Relaxed point defects in CuIn2AsTe2 (Imm2)

Each is one defect in a periodic cell, named by the atoms that it adds and removes. Nearby atoms may have rearranged, and its site needn't be the most stable one. Unless it was free, the lattice is the bulk crystal's, which may come from another functional.

One Te vacancy (As8Cu8In16Te15, charge +2), relaxed in r2SCAN+rVV10:
47
Lattice="8.7265 0 -6.1349 -8.7265 0 -6.1349 0 13.169 0" pbc="T T T"
In -2.606 1.893 -9.936
In 2.596 1.886 -9.93
In -2.214 11.171 -9.554
In 2.215 11.161 -9.562
Cu -2.19 6.61 -9.099
Cu 2.167 6.593 -9.102
As -4.376 6.634 -8.242
As -0.01 6.569 -8.216
As 4.35 6.651 -8.241
Te 4.397 11.142 -7.762
Te 0.002 11.17 -7.763
Te -4.357 2.033 -7.732
Te 4.357 2.046 -7.743
Te -4.397 11.134 -7.744
In -4.357 4.693 -6.565
In 4.365 4.704 -6.575
In -4.374 8.533 -6.508
In 4.378 8.549 -6.507
In 0.008 8.578 -6.548
In -0.007 4.981 -6.215
Cu 4.395 13.161 -6.065
Cu -4.429 13.155 -6.037
Cu -0.014 12.868 -5.787
As -2.222 0.046 -5.194
As 2.198 0.028 -5.188
As -6.632 13.027 -5.199
As 6.591 13.027 -5.206
Te -6.539 4.544 -4.661
Te 6.532 4.552 -4.66
Te -6.562 8.598 -4.672
Te -2.174 8.625 -4.693
Te 2.183 8.618 -4.685
Te 6.571 8.605 -4.672
Te -2.246 4.537 -4.614
Te 2.245 4.523 -4.628
In -2.174 11.231 -3.526
In 2.179 11.222 -3.511
In -2.129 1.911 -3.43
In 2.135 1.902 -3.43
Cu -2.19 6.62 -2.971
Cu 2.167 6.586 -2.985
As -0.009 6.589 -2.086
Te -0.005 11.113 -1.673
Te 0.002 2.058 -1.576
In -0.002 4.664 -0.384
In 0.007 8.539 -0.409
Cu -0.021 13.143 -0.061

One Te vacancy (As8Cu8In16Te15, charge -2), relaxed in r2SCAN+rVV10:
47
Lattice="8.7265 0 -6.1349 -8.7265 0 -6.1349 0 13.169 0" pbc="T T T"
Cu 0.034 0.043 -12.106
In -2.124 11.333 -9.634
In 2.246 11.271 -9.619
In 1.606 1.718 -9.388
Cu 2.182 6.512 -9.196
Cu -2.186 6.562 -9.206
In -1.401 2.151 -9.03
As -4.386 6.482 -8.275
As -0.007 6.52 -8.265
As 4.343 6.539 -8.199
Te -4.27 2.078 -7.869
Te 4.225 2.037 -7.817
Te -4.341 11.138 -7.78
Te 0.049 11.064 -7.741
Te 4.458 11.216 -7.711
In -0.522 4.224 -7.034
In -4.403 8.487 -6.638
In 4.382 8.551 -6.583
In -4.459 4.575 -6.505
In 4.275 4.575 -6.488
In 0.001 8.4 -6.533
Cu -4.322 0.101 -6.154
Cu 4.524 0.159 -5.952
Cu 0.05 12.882 -5.833
As -6.455 0.02 -5.178
As -2.157 0.086 -5.194
As 2.259 0.06 -5.17
As 6.674 0.326 -4.883
Te 1.885 4.495 -4.93
Te -6.594 4.413 -4.658
Te 6.523 4.483 -4.701
Te -2.245 4.603 -4.681
Te -6.509 8.616 -4.675
Te -2.223 8.634 -4.721
Te 2.195 8.63 -4.691
Te 6.54 8.682 -4.687
In 2.201 2.047 -3.493
In -2.139 11.258 -3.529
In 2.183 11.262 -3.488
In -2.255 2.009 -3.439
Cu 2.16 6.476 -3.087
Cu -2.194 6.62 -2.955
As 0.004 6.592 -2.096
Te -0.001 2.059 -1.638
Te -0.002 11.178 -1.601
In -0.015 4.667 -0.367
In 0.015 8.542 -0.396

One Te vacancy (As8Cu8In16Te15, charge +1, atomic moments summing to 0.5 μB), relaxed in r2SCAN+rVV10:
47
Lattice="8.7265 0 -6.1349 -8.7265 0 -6.1349 0 13.169 0" pbc="T T T"
In -2.413 1.962 -9.751
In 2.423 1.964 -9.757
In -2.181 11.212 -9.516
In 2.184 11.209 -9.524
Cu -2.179 6.622 -9.096
Cu 2.158 6.616 -9.108
As -0.007 6.494 -8.211
As -4.378 6.579 -8.234
As 4.355 6.599 -8.232
Te -4.377 2.067 -7.722
Te 4.375 2.079 -7.724
Te 0.001 11.069 -7.692
Te -4.408 11.162 -7.721
Te 4.407 11.171 -7.738
In -0.012 4.184 -6.852
In -4.298 4.688 -6.484
In 4.296 4.703 -6.491
In 0.009 8.395 -6.48
In -4.376 8.527 -6.541
In 4.382 8.546 -6.539
Cu -4.447 0.024 -6.016
Cu 4.407 0.024 -6.036
Cu -0.021 12.887 -5.82
As -2.227 0.094 -5.189
As 2.19 0.073 -5.186
As -6.641 13.113 -5.134
As 6.6 13.107 -5.142
Te -6.542 4.576 -4.666
Te -2.078 4.589 -4.724
Te 2.07 4.573 -4.736
Te 6.536 4.579 -4.67
Te -6.54 8.639 -4.663
Te -2.201 8.643 -4.672
Te 2.211 8.636 -4.666
Te 6.549 8.638 -4.659
In -2.165 2.032 -3.485
In 2.169 2.022 -3.489
In -2.178 11.273 -3.53
In 2.182 11.263 -3.516
Cu -2.181 6.604 -2.97
Cu 2.164 6.577 -2.988
As -0.004 6.596 -2.069
Te -0.005 11.113 -1.667
Te 0.002 2.048 -1.617
In 0.001 4.634 -0.401
In 0.006 8.537 -0.373
Cu -0.019 13.145 -0.046

One Te vacancy (As8Cu8In16Te15, charge -1, atomic moments summing to 0.6 μB), relaxed in r2SCAN+rVV10:
47
Lattice="8.7265 0 -6.1349 -8.7265 0 -6.1349 0 13.169 0" pbc="T T T"
Cu 0.025 0.024 -12.161
In -2.125 11.333 -9.621
In 2.235 11.251 -9.603
In 1.69 1.831 -9.447
Cu 2.153 6.537 -9.188
Cu -2.208 6.572 -9.213
In -1.472 2.132 -9.09
As -4.395 6.493 -8.274
As -0.032 6.513 -8.27
As 4.324 6.547 -8.215
Te 4.235 2.043 -7.812
Te -4.243 2.058 -7.828
Te -4.356 11.135 -7.758
Te 0.043 11.066 -7.729
Te 4.443 11.225 -7.711
In -0.359 4.215 -6.98
In -4.403 8.486 -6.621
In 4.387 8.557 -6.586
In -4.436 4.578 -6.508
In 4.284 4.592 -6.498
In 0.001 8.392 -6.517
Cu -4.342 0.064 -6.109
Cu 4.508 0.155 -5.96
Cu 0.051 12.866 -5.812
As -6.503 0.019 -5.169
As -2.161 0.079 -5.184
As 2.257 0.053 -5.157
As 6.672 0.3 -4.924
Te 1.922 4.5 -4.895
Te -6.605 4.462 -4.669
Te 6.519 4.493 -4.697
Te -2.202 4.579 -4.715
Te -6.524 8.627 -4.68
Te -2.225 8.631 -4.713
Te 2.201 8.631 -4.69
Te 6.536 8.69 -4.68
In 2.225 2.033 -3.481
In -2.159 11.252 -3.526
In 2.184 11.253 -3.477
In -2.24 2.007 -3.446
Cu 2.153 6.497 -3.079
Cu -2.208 6.605 -2.964
As -0.007 6.588 -2.102
Te 0.009 2.058 -1.648
Te -0.014 11.162 -1.615
In -0.037 4.658 -0.386
In 0.002 8.536 -0.399

One Te vacancy (As8Cu8In16Te15, charge -3, atomic moments summing to 0.6 μB), relaxed in r2SCAN+rVV10:
47
Lattice="8.7265 0 -6.1349 -8.7265 0 -6.1349 0 13.169 0" pbc="T T T"
Cu 0.046 0.021 -12.152
In -2.156 11.294 -9.67
In 2.205 11.283 -9.67
Cu -2.191 6.537 -9.202
Cu 2.145 6.5 -9.192
In 1.589 1.744 -9.123
In -1.536 1.973 -9.068
As -4.384 6.526 -8.247
As -0.026 6.474 -8.241
As 4.327 6.54 -8.228
Te -4.316 2.103 -7.832
Te 4.311 2.073 -7.812
Te 0.021 11.108 -7.755
Te -4.36 11.183 -7.77
Te 4.403 11.201 -7.74
In -0.216 4.014 -7.083
In -0.003 8.418 -6.586
In -4.396 8.534 -6.612
In 4.376 8.543 -6.598
In -4.422 4.619 -6.47
In 4.338 4.605 -6.484
Cu -4.378 0.129 -6.112
Cu 4.473 0.132 -6.028
Cu 0.023 12.947 -5.851
As -2.19 0.117 -5.185
As 2.233 0.098 -5.181
As -6.499 0.127 -5.099
As 6.625 0.214 -5.018
Te 2.007 4.545 -4.845
Te -2.145 4.6 -4.758
Te 6.53 4.443 -4.673
Te -6.534 8.616 -4.683
Te 6.529 8.635 -4.694
Te -2.203 8.654 -4.708
Te 2.187 8.656 -4.709
Te -6.576 4.382 -4.639
In 2.214 2.066 -3.472
In -2.167 11.288 -3.524
In 2.185 11.282 -3.511
In -2.225 2.067 -3.449
Cu 2.166 6.529 -3.059
Cu -2.211 6.571 -2.986
As -0.011 6.571 -2.094
Te 0.008 2.067 -1.641
Te 0.002 11.162 -1.624
In 0.003 8.527 -0.405
In 0 4.662 -0.328

One As vacancy (As7Cu8In16Te16, charge -3), loosely relaxed in r2SCAN+rVV10:
47
Lattice="8.7265 0 -6.1349 -8.7265 0 -6.1349 0 13.169 0" pbc="T T T"
Cu -0.012 0.007 -12.171
Te -2.222 4.573 -10.67
Te -2.172 8.581 -10.662
Te 2.222 8.6 -10.682
Te 2.162 4.601 -10.65
In -2.145 1.906 -9.507
In 2.124 1.918 -9.522
In -2.118 11.26 -9.524
In 2.15 11.264 -9.514
Cu -2.18 6.569 -8.756
Cu 2.181 6.617 -8.749
As -4.5 6.584 -8.133
As 4.494 6.589 -8.123
In -0.003 8.017 -7.755
Te -0.003 2.043 -7.675
Te -4.387 2.083 -7.703
Te 4.373 2.067 -7.72
In -0.013 5.143 -7.723
Te -4.369 11.111 -7.725
Te 0.009 11.114 -7.679
Te 4.39 11.085 -7.713
In -4.316 4.682 -6.38
In 4.28 4.66 -6.408
In -4.283 8.516 -6.42
In 4.299 8.496 -6.377
Cu -4.347 0.004 -6.064
Cu 4.332 13.163 -6.074
Cu -0.009 13.162 -6.035
As -6.538 0.005 -5.129
As 2.168 0.008 -5.083
As 6.515 0.003 -5.127
As -2.183 13.155 -5.08
Te -2.008 4.557 -4.774
Te 1.966 4.556 -4.814
Te -1.963 8.601 -4.827
Te 2.004 8.62 -4.763
In -2.193 2.042 -3.499
In 2.188 2.065 -3.498
In -2.178 11.095 -3.499
In 2.197 11.127 -3.496
Cu -2.129 6.608 -3.099
Cu 2.125 6.561 -3.101
As -0.002 6.583 -2.019
Te -0.007 2.078 -1.59
Te 0.006 11.098 -1.583
In -0.022 4.661 -0.289
In 0.023 8.509 -0.293

One As vacancy (As7Cu8In16Te16, charge -1), relaxed in r2SCAN+rVV10:
47
Lattice="8.7265 0 -6.1349 -8.7265 0 -6.1349 0 13.169 0" pbc="T T T"
Cu -0.008 0.002 -12.14
Te -2.133 4.514 -10.716
Te 2.127 8.661 -10.709
In -2.104 1.878 -9.478
In 2.14 1.86 -9.473
In -2.133 11.311 -9.468
In 2.11 11.297 -9.477
Cu 2.609 6.545 -9.368
Cu -2.664 6.631 -9.388
As -4.546 6.603 -8.065
As 4.515 6.57 -8.08
Te -4.361 2.057 -7.706
Te 4.403 2.076 -7.717
Te -4.398 11.093 -7.714
Te 4.371 11.11 -7.713
Te 0.019 1.994 -7.636
Te -0.011 11.177 -7.636
In 0.175 5 -7.21
In -0.142 8.165 -7.227
In -4.284 4.626 -6.425
In 4.32 4.626 -6.392
In -4.327 8.547 -6.384
In 4.278 8.543 -6.43
Cu 4.352 0.01 -6.069
Cu -4.364 13.155 -6.067
Cu -0.009 0.001 -5.952
As -2.207 -0.001 -5.091
As 2.193 0 -5.095
As 6.522 0.006 -5.112
As -6.536 13.165 -5.117
Te -1.991 4.573 -4.805
Te 1.989 8.606 -4.802
Te 2.068 4.542 -4.715
Te -2.065 8.621 -4.728
Te -6.551 4.466 -4.623
Te 6.543 8.71 -4.631
In -2.164 2.033 -3.496
In 2.174 11.141 -3.493
In -2.177 11.172 -3.457
In 2.189 1.988 -3.448
Cu -2.134 6.561 -3.096
Cu 2.119 6.615 -3.099
As -0.007 6.587 -2.068
Te -0.008 2.047 -1.577
Te 0.01 11.125 -1.578
In 0.011 4.656 -0.369
In -0.006 8.517 -0.368

One As vacancy (As7Cu8In16Te16, charge -2, atomic moments summing to 0.5 μB), loosely relaxed in r2SCAN+rVV10:
47
Lattice="8.7265 0 -6.1349 -8.7265 0 -6.1349 0 13.169 0" pbc="T T T"
Cu -0.01 0.005 -12.166
Te -2.175 4.56 -10.686
Te 2.157 4.587 -10.672
Te -2.165 8.594 -10.682
Te 2.17 8.612 -10.685
In -2.128 1.896 -9.505
In 2.142 1.909 -9.521
In -2.134 11.266 -9.518
In 2.133 11.278 -9.509
Cu -2.21 6.566 -8.894
Cu 2.204 6.613 -8.889
As -4.464 6.588 -8.116
As 4.451 6.586 -8.115
Te 0.011 1.998 -7.663
Te -4.384 2.08 -7.712
Te 4.389 2.076 -7.721
Te -4.386 11.096 -7.719
Te 4.389 11.09 -7.72
Te -0.004 11.166 -7.662
In -0.023 5.07 -7.573
In -0.001 8.093 -7.597
In -4.309 4.665 -6.388
In 4.296 4.657 -6.394
In -4.304 8.517 -6.394
In 4.298 8.51 -6.387
Cu -4.355 -0.001 -6.073
Cu 4.343 0 -6.077
Cu -0.009 13.167 -5.962
As -6.536 0.004 -5.132
As 2.188 0.003 -5.084
As 6.519 0.001 -5.127
As -2.202 13.163 -5.079
Te -2.004 4.571 -4.792
Te 1.987 4.562 -4.801
Te -1.989 8.595 -4.812
Te 1.995 8.605 -4.788
In -2.176 2.045 -3.5
In 2.191 2.049 -3.499
In -2.175 11.112 -3.5
In 2.184 11.125 -3.499
Cu -2.152 6.591 -3.088
Cu 2.146 6.58 -3.093
As -0.003 6.585 -2.043
Te 0.005 2.066 -1.595
Te 0.003 11.106 -1.589
In -0.003 4.656 -0.326
In 0.001 8.514 -0.327

One Cu vacancy (As8Cu7In16Te16, charge -1), relaxed in r2SCAN+rVV10:
47
Lattice="8.7265 0 -6.1349 -8.7265 0 -6.1349 0 13.169 0" pbc="T T T"
In -2.201 1.895 -9.654
In 2.217 1.885 -9.658
In -2.198 11.279 -9.653
In 2.222 11.269 -9.657
Cu -2.175 6.58 -9.14
Cu 2.165 6.581 -9.145
As -4.351 6.582 -8.216
As -0.004 6.58 -8.209
As 4.341 6.582 -8.22
Te 0.01 2.037 -7.783
Te 0.011 11.124 -7.783
Te -4.34 2.019 -7.742
Te 4.358 2.021 -7.745
Te -4.342 11.141 -7.745
Te 4.358 11.144 -7.741
In -4.362 4.624 -6.535
In 0.006 4.616 -6.535
In 4.364 4.625 -6.537
In -4.354 8.54 -6.535
In 0.006 8.545 -6.535
In 4.372 8.54 -6.537
Cu -0.005 13.166 -6.081
Cu 4.385 0 -5.962
Cu -4.394 13.164 -5.968
As 6.633 0.003 -5.237
As -6.644 13.16 -5.239
As -2.177 13.166 -5.138
As 2.167 13.167 -5.138
Te -6.549 4.527 -4.691
Te -2.179 4.53 -4.675
Te 2.184 4.529 -4.67
Te 6.55 4.534 -4.694
Te -6.544 8.63 -4.695
Te -2.172 8.634 -4.671
Te 2.188 8.633 -4.672
Te 6.556 8.633 -4.689
In -2.136 1.931 -3.431
In 2.15 1.928 -3.426
In -2.133 11.234 -3.428
In 2.155 11.233 -3.43
Cu -2.198 6.58 -2.987
Cu 2.188 6.583 -2.982
As -0.006 6.582 -2.095
Te 0.005 1.987 -1.555
Te 0.009 11.176 -1.557
In 0.004 4.607 -0.436
In 0.004 8.556 -0.436

One In vacancy (As8Cu8In15Te16, charge -3), loosely relaxed in r2SCAN+rVV10:
47
Lattice="8.7265 0 -6.1349 -8.7265 0 -6.1349 0 13.169 0" pbc="T T T"
Cu -0.003 0.018 -12.204
In -2.147 11.219 -9.606
In 2.148 11.225 -9.596
In -2.057 1.921 -9.519
In 2.068 1.922 -9.529
Cu -2.09 6.538 -9.022
Cu 2.076 6.543 -9.019
As 4.356 6.548 -8.23
As -4.365 6.551 -8.224
As -0.008 6.195 -7.957
Te -4.351 2.074 -7.773
Te 4.355 2.071 -7.774
Te -4.366 11.137 -7.757
Te 4.368 11.131 -7.751
Te 0.008 2.312 -7.685
Te -0.004 11.159 -7.706
In 0.005 8.355 -6.702
In 4.244 4.656 -6.453
In -4.363 8.501 -6.523
In 4.369 8.492 -6.523
In -4.232 4.659 -6.449
Cu 0 0.168 -6.179
Cu -4.351 0.041 -6.072
Cu 4.348 0.041 -6.072
As -2.162 0.084 -5.152
As 2.16 0.078 -5.151
As -6.541 0.015 -5.143
As 6.536 0.021 -5.141
Te -1.964 4.552 -4.832
Te 1.959 4.557 -4.844
Te -6.511 4.525 -4.689
Te 6.516 4.52 -4.69
Te -2.157 8.646 -4.69
Te 2.161 8.637 -4.686
Te -6.551 8.59 -4.64
Te 6.559 8.584 -4.644
In -2.218 2.113 -3.527
In 2.229 2.114 -3.536
In -2.189 11.259 -3.521
In 2.188 11.251 -3.52
Cu -2.197 6.479 -3.065
Cu 2.186 6.471 -3.059
As -0.009 6.56 -2.097
Te 0.012 2.049 -1.657
Te -0.002 11.122 -1.626
In 0.004 4.626 -0.377
In 0.004 8.497 -0.39

One In vacancy (As8Cu8In15Te16, charge -2, atomic moments summing to 0.6 μB), loosely relaxed in r2SCAN+rVV10:
47
Lattice="8.7265 0 -6.1349 -8.7265 0 -6.1349 0 13.169 0" pbc="T T T"
Cu -0.001 0.005 -12.21
In -2.161 11.226 -9.592
In 2.178 11.22 -9.599
In -2.059 1.901 -9.501
In 2.073 1.897 -9.506
Cu 2.166 6.533 -9.058
Cu -2.165 6.538 -9.024
As 0.002 6.423 -8.163
As -4.408 6.527 -8.211
As 4.393 6.524 -8.205
Te -4.368 2.062 -7.781
Te 4.376 2.062 -7.776
Te 0.01 2.316 -7.685
Te -4.374 11.125 -7.741
Te 4.383 11.123 -7.737
Te 0.008 11.182 -7.718
In 0.002 8.489 -6.635
In -4.255 4.625 -6.452
In -4.346 8.489 -6.531
In 4.353 8.482 -6.522
In 4.246 4.626 -6.44
Cu -0.001 0.18 -6.169
Cu -4.354 0.04 -6.072
Cu 4.356 0.041 -6.069
As -2.164 0.079 -5.159
As 2.163 0.074 -5.16
As -6.542 0.01 -5.142
As 6.541 0.013 -5.136
Te -1.976 4.576 -4.85
Te 1.955 4.565 -4.849
Te -6.524 4.49 -4.687
Te 6.516 4.495 -4.677
Te -2.155 8.627 -4.679
Te 2.157 8.624 -4.673
Te -6.543 8.582 -4.633
Te 6.549 8.581 -4.617
In -2.202 2.111 -3.54
In 2.206 2.103 -3.537
In -2.175 11.268 -3.509
In 2.184 11.263 -3.51
Cu -2.181 6.468 -3.062
Cu 2.165 6.46 -3.063
As -0.009 6.551 -2.088
Te 0.002 2.046 -1.655
Te 0.002 11.105 -1.62
In -0.004 4.615 -0.373
In 0.001 8.484 -0.384

One interstitial Te atom (As8Cu8In16Te17, charge -2), loosely relaxed in r2SCAN+rVV10:
49
Lattice="8.7265 0 -6.1349 -8.7265 0 -6.1349 0 13.169 0" pbc="T T T"
Cu -0.116 0.053 -12.157
In 2.249 1.945 -9.661
In -2.22 11.202 -9.593
In 2.448 11.234 -9.612
In -2.224 1.934 -9.544
Cu 2.201 6.53 -9.141
Cu -2.212 6.561 -9.112
As 0.001 6.524 -8.289
As -4.416 6.558 -8.256
As 4.327 6.557 -8.143
Te 0.03 11.01 -7.916
Te -4.508 2.075 -7.814
Te 0.061 2.059 -7.826
Te 4.36 2.037 -7.723
Te -4.376 11.075 -7.728
Te 4.054 11.01 -7.222
In -4.385 4.642 -6.552
In -0.099 4.63 -6.562
In 4.27 4.584 -6.504
In -4.34 8.45 -6.517
In -0.045 8.416 -6.546
In 4.25 8.403 -6.362
Cu 0.038 13.062 -6.269
Cu -4.48 13.147 -6.12
Cu 4.268 0.131 -5.9
As -2.191 0.583 -5.699
As -6.677 0.007 -5.188
As 6.459 0.018 -5.102
As 2.091 0.072 -5.077
Te -6.564 4.533 -4.711
Te 2.052 4.624 -4.688
Te -2.236 4.691 -4.666
Te -2.207 8.505 -4.726
Te 6.454 4.511 -4.638
Te -6.472 8.597 -4.622
Te 6.511 8.59 -4.628
Te 2.058 8.59 -4.543
In -0.82 11.22 -4.496
Te -3.355 12.194 -3.668
In -2.217 2.045 -3.58
In 2.046 2.062 -3.476
In 2.048 11.262 -3.338
Cu -2.226 6.629 -2.885
Cu 2.091 6.567 -2.9
As -0.063 6.593 -1.965
Te -0.125 2.04 -1.597
Te -0.064 11.095 -1.39
In -0.099 4.614 -0.344
In 0.027 8.553 -0.28

One interstitial Te atom (As8Cu8In16Te17, charge -1, atomic moments summing to 0.6 μB), loosely relaxed in r2SCAN+rVV10:
49
Lattice="8.7265 0 -6.1349 -8.7265 0 -6.1349 0 13.169 0" pbc="T T T"
In 2.215 1.908 -9.673
In -2.204 11.184 -9.63
In 2.319 11.194 -9.574
In -2.201 1.901 -9.545
Cu 2.208 6.52 -9.144
Cu -2.202 6.555 -9.098
As 0.013 6.499 -8.284
As -4.399 6.586 -8.227
As 4.333 6.558 -8.144
Te -0.009 11.007 -7.856
Te 0.072 2.006 -7.791
Te -4.513 2.059 -7.836
Te 4.341 2.039 -7.735
Te -4.306 11.091 -7.697
Te 4.105 10.968 -7.323
In -4.397 4.63 -6.563
In -0.082 4.605 -6.552
In 4.281 4.583 -6.504
In -0.015 8.394 -6.55
In -4.315 8.474 -6.477
In 4.256 8.395 -6.356
Cu -4.487 0.01 -6.098
Cu 8.58 0.042 -6.071
Cu 0.003 13.01 -6.12
Cu 4.256 0.06 -5.998
As -2.19 0.721 -5.711
As -6.717 13.126 -5.198
As 2.116 0.02 -5.061
As 6.432 0 -5.134
Te -6.556 4.51 -4.699
Te 2.071 4.624 -4.677
Te -2.246 4.725 -4.684
Te -2.139 8.589 -4.682
Te 6.459 4.497 -4.62
Te -6.501 8.589 -4.643
Te 6.535 8.573 -4.639
Te 2.065 8.619 -4.541
In -0.991 11.316 -4.375
Te -3.482 12.27 -3.753
In 2.039 2.049 -3.497
In -2.191 2.1 -3.52
In 2.197 11.257 -3.307
Cu 2.118 6.589 -2.902
Cu -2.221 6.655 -2.89
As -0.049 6.568 -1.992
Te -0.099 2.055 -1.589
Te -0.053 11.121 -1.522
In -0.089 4.627 -0.318
In 0.018 8.548 -0.342

One interstitial As atom (As9Cu8In16Te16, charge +1), loosely relaxed in r2SCAN+rVV10:
49
Lattice="8.7265 0 -6.1349 -8.7265 0 -6.1349 0 13.169 0" pbc="T T T"
Te -2.131 8.588 -10.735
In -2.148 1.956 -9.608
In 2.155 2.029 -9.614
In 2.265 11.099 -9.598
In -2.167 11.204 -9.635
Cu -2.178 6.549 -9.085
Cu 2.182 6.587 -9.093
As -4.374 6.603 -8.234
As 0.002 6.565 -8.2
As 4.338 6.568 -8.15
Te -4.367 2.131 -7.807
Te -4.354 11.105 -7.801
Te 0.024 11.086 -7.807
Te 4.353 2.024 -7.739
Te 0.003 2.092 -7.744
Te 4.374 10.939 -7.501
In 4.349 4.586 -6.508
In -4.353 4.703 -6.509
In 0.014 4.677 -6.459
In -4.357 8.529 -6.529
In 0.035 8.515 -6.525
Cu -4.346 0.08 -6.317
In 4.359 8.382 -6.338
Cu 0.156 13.143 -6.267
Cu 4.377 13.114 -6.068
As -2.006 0.049 -5.23
As -6.676 0.053 -5.192
As 2.208 0.005 -5.14
As 6.546 0.008 -5.14
Te -6.536 4.595 -4.674
Te -6.539 8.583 -4.687
Te -2.174 8.568 -4.692
Te 6.527 4.541 -4.643
Te -2.198 4.596 -4.645
Te 2.189 4.553 -4.625
Te 2.129 8.587 -4.59
As -4.342 12.769 -4.064
In -2.182 1.996 -3.488
In 2.139 1.959 -3.478
In -2.239 11.095 -3.483
In 2.173 11.207 -3.489
Cu -2.225 6.599 -2.925
Cu 2.147 6.557 -2.925
As -0.036 6.564 -2.058
Te -0.017 11.084 -1.66
Te -0.013 2.069 -1.615
In -0.022 8.509 -0.382
In -0.03 4.656 -0.342
Cu -0.108 13.138 -0.108

One interstitial As atom (As9Cu8In16Te16, charge +3), loosely relaxed in r2SCAN+rVV10:
49
Lattice="8.7265 0 -6.1349 -8.7265 0 -6.1349 0 13.169 0" pbc="T T T"
Cu -0.026 0.021 -12.21
In -2.269 1.927 -9.676
In 2.19 2.034 -9.738
In 2.192 11.129 -9.744
In -2.258 11.221 -9.665
Cu -2.166 6.567 -9.128
Cu 2.164 6.579 -9.131
As -4.351 6.578 -8.265
As 0.001 6.576 -8.232
As 4.337 6.59 -8.242
Te -0.04 2.12 -7.831
Te 4.393 2.117 -7.809
Te 4.395 11.043 -7.828
Te -0.026 11.054 -7.814
Te -4.348 2.024 -7.727
Te -4.359 11.125 -7.74
As 2.145 0.004 -7.3
In -4.331 4.664 -6.552
In -4.333 8.493 -6.554
In -0.039 4.694 -6.481
In 4.428 4.703 -6.504
In -0.052 8.466 -6.493
In 4.417 8.471 -6.489
Cu 0.042 0.016 -6.108
Cu -4.372 13.15 -6.077
Cu 4.276 13.15 -6.135
As -6.561 -0.001 -5.19
As -2.156 0.008 -5.21
As 6.48 13.155 -5.224
As 2.17 0.001 -4.808
Te 6.572 4.542 -4.663
Te -6.54 4.61 -4.729
Te 2.196 4.612 -4.724
Te -6.539 8.549 -4.729
Te -2.198 8.625 -4.654
Te 2.182 8.555 -4.724
Te -2.204 4.563 -4.642
Te 6.578 8.606 -4.649
In -2.112 1.949 -3.526
In -2.103 11.239 -3.522
In 2.194 2.196 -3.366
In 2.173 10.972 -3.369
Cu -2.209 6.601 -2.976
Cu 2.178 6.584 -2.973
As -0.017 6.587 -2.13
Te -0.008 2.042 -1.607
Te -0.012 11.146 -1.589
In -0.013 4.669 -0.421
In -0.015 8.505 -0.42

One interstitial As atom (As9Cu8In16Te16, charge -1), loosely relaxed in r2SCAN+rVV10:
49
Lattice="8.7265 0 -6.1349 -8.7265 0 -6.1349 0 13.169 0" pbc="T T T"
Te -1.992 8.478 -10.608
In 2.161 11.271 -9.776
In 2.136 1.906 -9.672
In -2.156 11.18 -9.578
In -2.17 1.988 -9.504
Cu 2.206 6.6 -9.208
Cu -2.168 6.43 -8.983
As 4.202 9.976 -8.957
As 0.062 6.436 -8.244
As -4.4 6.555 -8.241
As 4.33 6.705 -8.164
Te -4.407 2.032 -7.758
Te 4.314 1.96 -7.793
Te -4.4 11.075 -7.781
Te 0.079 11.136 -7.78
Te 0.04 2.07 -7.728
In 0.116 8.477 -6.696
Te 4.794 11.145 -6.7
In -4.389 4.618 -6.567
In 4.344 4.604 -6.644
In -4.374 8.466 -6.526
In 0.023 4.632 -6.428
In 4.42 8.398 -6.164
Cu 0.005 0.014 -6.12
Cu -4.418 13.134 -6.131
Cu 4.318 0.335 -5.756
As -6.642 0.04 -5.312
As -2.2 0.014 -5.289
As 2.11 0.05 -5.08
As 6.581 0.068 -5.046
Te -2.044 8.474 -4.893
Te -6.691 8.564 -4.885
Te -6.537 4.528 -4.692
Te -2.246 4.508 -4.683
Te 2.225 4.506 -4.665
Te 6.465 4.524 -4.664
Te 2.067 8.565 -4.598
In -2.398 11.135 -3.754
In -2.238 1.882 -3.526
In 2.09 11.208 -3.459
In 2.076 1.96 -3.394
Cu 2.131 6.506 -2.973
Cu -2.257 6.569 -3.022
As -0.072 6.503 -2.136
Te -0.2 11.124 -1.771
Te -0.124 2.101 -1.607
In -0.134 8.527 -0.548
In -0.06 4.682 -0.327
Cu -0.092 13.148 -0.087

One interstitial As atom (As9Cu8In16Te16, charge -3), loosely relaxed in r2SCAN+rVV10:
49
Lattice="8.7265 0 -6.1349 -8.7265 0 -6.1349 0 13.169 0" pbc="T T T"
Te 2.101 4.572 -10.699
Te -2.152 8.709 -10.678
In 2.521 11.331 -10.329
As 0.79 0.105 -10.146
In -1.472 11.413 -9.675
In -2.001 2.001 -9.608
Cu -2.183 6.647 -8.991
Cu 2.098 6.63 -8.974
As -4.408 6.619 -8.187
As -0.052 6.588 -7.978
As 4.266 6.64 -8.005
Te -3.882 11.043 -7.935
Te -4.223 2.196 -7.789
Te 0.063 2.074 -7.682
Te 4.158 2.087 -7.654
Te 4.104 11.174 -7.733
Te 0.183 10.989 -7.452
In -4.408 8.602 -6.558
As -6.471 12.469 -6.61
In -0.142 4.533 -6.399
In 4.295 4.616 -6.401
In -4.478 4.754 -6.426
In -0.086 8.526 -6.265
In 4.297 8.639 -6.343
Cu 8.596 13.034 -6.186
Cu -4.219 13.066 -6.186
Cu 4.178 0.024 -6.063
Cu -0.031 0.006 -6.048
As 6.351 0.062 -5.196
As -2.173 0.02 -5.042
As 2.086 13.162 -4.975
Te -6.599 8.559 -4.662
Te 2.099 4.561 -4.569
Te 6.544 4.645 -4.609
Te -2.377 8.557 -4.551
In -5.672 1.58 -4.544
Te -2.326 4.558 -4.534
Te 2.139 8.774 -4.456
In -2.513 11.184 -3.468
In -2.379 1.951 -3.312
In 2.213 1.963 -3.333
Cu 2.141 6.634 -2.96
In 2.214 11.423 -3.036
Cu -2.297 6.565 -2.807
As -0.051 6.559 -2.07
Te -0.39 10.95 -1.685
Te -0.072 2.096 -1.581
In 0.007 4.693 -0.303
In -0.106 8.447 -0.336
